Crystal record: RbPbRhF6 (F-43m)

This crystal was built from RbBaRhF6 (F-43m; itself a constructed crystal) by replacing Ba by Pb.

Structure relaxed by HSE06 in the program VASP. Relaxed separately: r2SCAN (VASP) and the machine-learned potential PET-MAD-S 1.6.

Computing times, on virtual CPUs of a shared Intel Xeon server
Method | k-points | One run
HSE06 (VASP) | 3×3×3 | not given
r2SCAN (VASP) | 5×5×5 | not given
MS2 (GPAW) | 5×5×5 | 2.7 min on 2 CPUs
MN15-L (VASP) | 5×5×5 | not given
RS-DDH (VASP) | 3×3×3 | not given
G0W0@r2SCAN (VASP) | 4×4×4 | not given
QSGW (VASP) | 2×2×2 | not given
G0W0+BSE (VASP) | 6×6×6 | not given
PET-MAD-S 1.6 | n/a | under 1 s on 1 CPU
One run is the wall time to compute the 9-atom cell from scratch, at fixed geometry with those k-points, plus any analysis of its bands, orbitals and charges, which differs between methods. One run of RS-DDH (VASP) leaves out the run for its permittivity. Semilocal runs correct the energies, forces and stresses of HSE06 (VASP) for a coarse k-mesh, and a single run's time leaves them out. The time of a method with +BSE in its name includes its semilocal bands and screening, but not the run whose gap it borrows.

A machine-learned potential finds that this structure, once disturbed, distorts and gains at least 44 meV per atom. Spin-orbit coupling is left out of the properties listed below, though the crystal holds Pb. The HSE06 k-mesh is coarse, which can put its gap about 0.05 eV off.

Property | HSE06 | r2SCAN | PET-MAD-S 1.6
Band gap (eV) | 4.05 | 2.47 | n/a
Formation energy (eV/atom) | −2.240 | −2.338 | −2.355
Volume per atom (Å³) | 15.25 | 14.71 | 14.71
Harmonic-mean electron mass (m_e) | n/a | 0.934 | n/a

In HSE06 the gap is direct. QSGW tends to overestimate gaps. The self-consistent QSGW in the program VASP gives a band gap of 6.33 eV. The hybrid RS-DDH in the program VASP disagrees on the band gap, giving 5.45 eV. Local-orbital LDA in the program SIESTA disagrees on the volume per atom, giving 13.56 Å³. Excitons were added by the Bethe-Salpeter equation (G0W0+BSE, in VASP), on r2SCAN bands moved rigidly to the gap of G0W0@r2SCAN. In tests, such excitons' binding energies lay 10 to 90% above those of published calculations. The ions are held still. In a polar crystal their screening weakens the real binding, at times severalfold if it is well under 1 eV. Too narrow a borrowed gap puts the excitons too low by as much, and an index too high. In G0W0+BSE, the lowest direct exciton's binding energy is 3.81 eV and the lowest bright exciton's energy is 3.26 eV. The binding energy counts from the smallest direct gap, and that exciton is dark or weak.

At 0 K, PBEsol in the program Quantum ESPRESSO finds it unstable, with imaginary vibration at the zone centre (down to 115i cm⁻¹).

The crystal is cubic (F-43m). Its primitive cell in fractional coordinates:
a, b, c = 5.79, 5.79, 5.79 Å; α, β, γ = 60°, 60°, 60°
F 0.9896 0.5104 0.5104
F 0.9896 0.9896 0.5104
F 0.5104 0.9896 0.9896
F 0.5104 0.5104 0.9896
F 0.5104 0.9896 0.5104
F 0.9896 0.5104 0.9896
Rb 0 0 0
Rh 0.75 0.75 0.75
Pb 0.5 0.5 0.5